Relaxed point defects in ScMn4N5 (R-3m)

Each is one defect in a periodic cell, named by the atoms that it adds and removes. Nearby atoms may have rearranged, and its site needn't be the most stable one. Unless it was free, the lattice is the bulk crystal's, which may come from another functional.

One N vacancy (Mn32N39Sc8, net moment 0.3 μB), relaxed in r2SCAN:
79
Lattice="0 1.6375 -12.1538 -6.084 6.8427 -12.1118 0 13.6855 -24.2236" pbc="T T T"
Mn -4.58 19.63 -41.233
N -4.572 17.892 -40.024
N -3.048 17.063 -37.655
Sc -4.556 17.919 -36.342
N -4.563 16.183 -35.054
N -1.479 16.158 -35.036
Mn -4.576 14.457 -33.907
Mn -1.535 14.455 -33.891
Mn -3.019 17.069 -33.871
N -2.964 15.353 -32.691
N -4.608 17.997 -32.654
Mn -3.02 13.625 -31.494
Mn 0 13.597 -31.481
Mn -4.569 16.224 -31.47
N -3.016 11.927 -30.297
N 0 11.909 -30.29
N -4.558 14.501 -30.303
N -1.475 14.527 -30.333
Mn -4.551 12.794 -29.121
Mn -1.504 12.788 -29.121
Mn -3.037 15.401 -29.105
N -4.565 11.044 -27.937
N -1.512 11.049 -27.912
N 0 13.631 -27.923
N -3.006 13.658 -27.906
Mn -3.033 11.938 -26.722
Mn 0 11.926 -26.717
Mn -4.558 14.541 -26.699
Mn -1.522 14.533 -26.71
N -3.036 10.22 -25.543
N 0 10.24 -25.538
N -4.558 12.826 -25.532
N -1.52 12.821 -25.528
Sc -4.569 11.072 -24.261
Sc -1.528 11.076 -24.23
Sc -3.042 13.676 -24.214
Sc 0 13.674 -24.218
N -4.605 9.315 -22.924
N -1.521 9.34 -22.942
N -3.067 11.924 -22.944
N 0 11.959 -22.878
Mn -4.549 7.612 -21.779
Mn -1.508 7.614 -21.795
Mn -3.065 10.226 -21.759
Mn 0 10.228 -21.745
N -3.12 8.51 -20.579
N 0 8.506 -20.599
N -4.603 11.075 -20.579
N -1.476 11.154 -20.542
Mn -3.064 6.782 -19.382
Mn 0 6.765 -19.397
Mn -4.548 9.402 -19.357
Mn -1.515 9.381 -19.358
N -3.068 5.084 -18.185
N -4.609 7.684 -18.222
N -1.526 7.658 -18.191
Mn -1.533 5.951 -17.01
Mn 0 8.531 -16.984
Mn -3.047 8.558 -16.993
N -1.519 4.201 -15.825
N -3.078 6.815 -15.795
N 0 6.811 -15.809
Mn -3.051 5.095 -14.611
Mn 0 5.091 -14.63
Mn -4.562 7.69 -14.598
Mn -1.526 7.698 -14.587
N 0 3.353 -13.463
N -4.564 5.978 -13.416
N -1.526 5.983 -13.421
Sc -1.515 4.23 -12.149
Sc -3.042 6.834 -12.102
Sc 0 6.839 -12.117
N 0 5.081 -10.861
N -3.017 5.081 -10.832
Mn 0 3.408 -9.683
N -1.481 4.232 -8.467
Mn -1.536 2.559 -7.245
N 0 3.385 -6.098
Mn 0 1.7 -4.896
